Relaxed crystal structures

KSi3O2N3 (R3), relaxed in r2SCAN:
{"group": "R3", "cell": {"a": 4.923, "c": 13.763}, "sites": [["K", "3a", 0, 0, 0.5], ["Si", "3a", 0, 0, 0.0352], ["Si", "3a", 0, 0, 0.2803], ["Si", "3a", 0, 0, 0.7126], ["O", "3a", 0, 0, 0.1598], ["O", "3a", 0, 0, 0.8252], ["N", "9b", 0.3354, -0.005, -0.0017]]}

KSi2O3N (P21), relaxed in r2SCAN:
{"group": "P2_1", "cell": {"a": 5.215, "b": 4.872, "c": 8.105, "beta": 86.7}, "sites": [["K", "2a", 0.2419, 0.888, 0.5235], ["Si", "2a", 0.1601, -0.0462, 0.0085], ["Si", "2a", 0.3063, 0.4592, 0.1965], ["N", "2a", 0.1111, 0.2943, 0.0587], ["O", "2a", 0.2414, 0.7897, 0.173], ["O", "2a", 0.6099, 0.4163, 0.135], ["O", "2a", 0.264, 0.3822, 0.3847]]}

KSi3O5N (P21), relaxed in r2SCAN:
{"group": "P2_1", "cell": {"a": 5.243, "b": 4.885, "c": 10.976, "beta": 83.91}, "sites": [["K", "2a", 0.2419, 0.49, 0.5225], ["Si", "2a", 0.0334, -0.101, 0.0768], ["Si", "2a", 0.8187, 0.3933, 0.1936], ["Si", "2a", 0.2901, 0.1124, 0.2787], ["N", "2a", 0.9047, 0.2223, 0.0577], ["O", "2a", 0.8261, 0.72, 0.1664], ["O", "2a", 0.2829, -0.0622, 0.1513], ["O", "2a", 0.0297, 0.312, 0.2865], ["O", "2a", 0.5394, 0.3176, 0.2595], ["O", "2a", 0.2843, 0.9567, 0.4039]]}
